Relaxed structures: BiI3 on WSi2N4

In the stack, the two sheets are strained by up to about 3% to share a cell.

The stack (Bi6I18N76Si38W19), relaxed in r2SCAN+rVV10:
157
Lattice="12.8672 0 0 6.4336 11.1433 0 0 0 28.1207" pbc="T T F"
N 9.481 0.391 7.034
N 4.402 0.978 7.034
N 12.189 1.564 7.034
N 7.111 2.15 7.034
N 2.032 2.737 7.033
N 9.82 3.323 7.034
N 4.74 3.91 7.034
N 12.529 4.496 7.034
N 7.449 5.083 7.034
N 15.238 5.67 7.034
N 10.159 6.255 7.034
N 5.079 6.842 7.034
N 12.867 7.429 7.034
N 7.788 8.015 7.033
N 15.576 8.602 7.034
N 10.496 9.188 7.034
N 18.285 9.774 7.034
N 13.205 10.361 7.034
N 8.127 10.948 7.034
Si 11.174 0.195 7.506
Si 6.095 0.782 7.506
Si 1.015 1.369 7.506
Si 8.804 1.955 7.506
Si 3.724 2.541 7.506
Si 11.513 3.128 7.506
Si 6.434 3.714 7.505
Si 14.222 4.301 7.506
Si 9.142 4.887 7.506
Si 4.063 5.474 7.506
Si 11.852 6.06 7.506
Si 6.772 6.647 7.506
Si 14.56 7.234 7.506
Si 9.481 7.819 7.506
Si 17.269 8.406 7.506
Si 12.19 8.993 7.506
Si 7.111 9.579 7.506
Si 14.898 10.166 7.506
Si 9.819 10.752 7.506
N 11.174 0.195 9.244
N 6.095 0.782 9.245
N 1.016 1.369 9.244
N 8.804 1.955 9.245
N 3.725 2.541 9.245
N 11.513 3.128 9.245
N 6.434 3.714 9.245
N 14.222 4.301 9.245
N 9.142 4.888 9.245
N 4.063 5.474 9.245
N 11.851 6.06 9.244
N 6.772 6.647 9.245
N 14.561 7.233 9.244
N 9.481 7.82 9.244
N 17.269 8.407 9.245
N 12.19 8.993 9.244
N 7.111 9.579 9.244
N 14.899 10.166 9.245
N 9.82 10.752 9.245
W 0 0 10.485
W 7.788 0.587 10.486
W 2.709 1.173 10.485
W 10.497 1.759 10.485
W 5.418 2.345 10.486
W 13.206 2.932 10.485
W 8.127 3.519 10.485
W 3.048 4.105 10.486
W 10.835 4.692 10.486
W 5.756 5.279 10.485
W 13.544 5.865 10.484
W 8.465 6.451 10.485
W 16.253 7.038 10.486
W 11.174 7.625 10.484
W 6.095 8.211 10.485
W 13.883 8.797 10.485
W 8.803 9.384 10.485
W 16.592 9.971 10.485
W 11.513 10.557 10.486
N 11.174 0.195 11.726
N 6.096 0.781 11.727
N 1.016 1.368 11.725
N 8.805 1.955 11.726
N 3.725 2.54 11.727
N 11.512 3.127 11.725
N 6.434 3.715 11.724
N 14.222 4.302 11.726
N 9.142 4.888 11.727
N 4.063 5.474 11.728
N 11.852 6.062 11.725
N 6.772 6.647 11.726
N 14.559 7.232 11.724
N 9.481 7.819 11.723
N 17.27 8.407 11.725
N 12.192 8.992 11.725
N 7.111 9.58 11.726
N 14.898 10.167 11.725
N 9.818 10.753 11.725
Si 11.174 0.195 13.465
Si 6.095 0.781 13.466
Si 1.016 1.368 13.463
Si 8.805 1.955 13.465
Si 3.725 2.54 13.466
Si 11.512 3.128 13.463
Si 6.434 3.715 13.461
Si 14.221 4.301 13.464
Si 9.143 4.888 13.466
Si 4.063 5.474 13.468
Si 11.851 6.061 13.462
Si 6.772 6.648 13.465
Si 14.56 7.233 13.462
Si 9.482 7.82 13.461
Si 17.27 8.406 13.463
Si 12.19 8.992 13.462
Si 7.111 9.579 13.465
Si 14.898 10.166 13.464
Si 9.82 10.753 13.463
N 9.48 0.39 13.937
N 4.402 0.977 13.937
N 12.191 1.564 13.933
N 7.112 2.152 13.93
N 2.031 2.738 13.934
N 9.82 3.323 13.937
N 4.741 3.908 13.934
N 12.527 4.496 13.927
N 7.448 5.083 13.936
N 15.236 5.67 13.938
N 10.16 6.257 13.933
N 5.08 6.844 13.936
N 12.867 7.429 13.939
N 7.79 8.015 13.931
N 15.576 8.6 13.924
N 10.497 9.189 13.923
N 18.285 9.775 13.937
N 13.206 10.36 13.938
N 8.127 10.948 13.938
I 2.465 1.412 17.468
I 6.74 1.395 17.469
I 11.021 1.413 17.468
I 4.59 5.13 17.467
I 8.896 5.125 17.469
I 13.183 5.114 17.474
I 6.741 8.827 17.47
I 11.027 8.84 17.478
I 15.33 8.847 17.476
Bi 4.601 0.171 19.313
Bi 8.888 0.169 19.314
Bi 2.455 3.884 19.312
Bi 11.031 3.884 19.312
Bi 4.599 7.598 19.313
Bi 8.888 7.6 19.312
I 4.59 2.64 21.153
I 8.898 2.643 21.152
I 13.178 2.658 21.152
I 6.744 6.372 21.152
I 11.023 6.354 21.152
I 15.332 6.355 21.153
I 8.897 10.068 21.152
I 13.177 10.087 21.154
I 17.456 10.071 21.153
